Relaxed surfaces of GeNi3Te2 (P63/mmc)

Miller indices refer to the conventional cell with roughly a = 3.9 Å, c = 16.2 Å. A slab's termination, or an adsorbate's site, needn't be the most stable one. Unless it was free, the lattice is the bulk crystal's, which may come from another functional.

A (0001) slab (2 Ge, 6 Ni and 4 Te atoms), relaxed in r2SCAN+rVV10:
12
Lattice="3.9025 0 0 -1.9513 3.3797 0 0 0 27.6347" pbc="T T F"
Te 1.951 1.127 7.142
Ni 0 0 8.386
Ni 1.951 1.127 9.697
Ge 0 2.253 9.719
Ni 0 0 11.052
Te 1.951 1.127 12.284
Te 0 2.253 15.351
Ni 0 0 16.582
Ge 1.951 1.127 17.916
Ni 0 2.253 17.938
Ni 0 0 19.248
Te 0 2.253 20.493
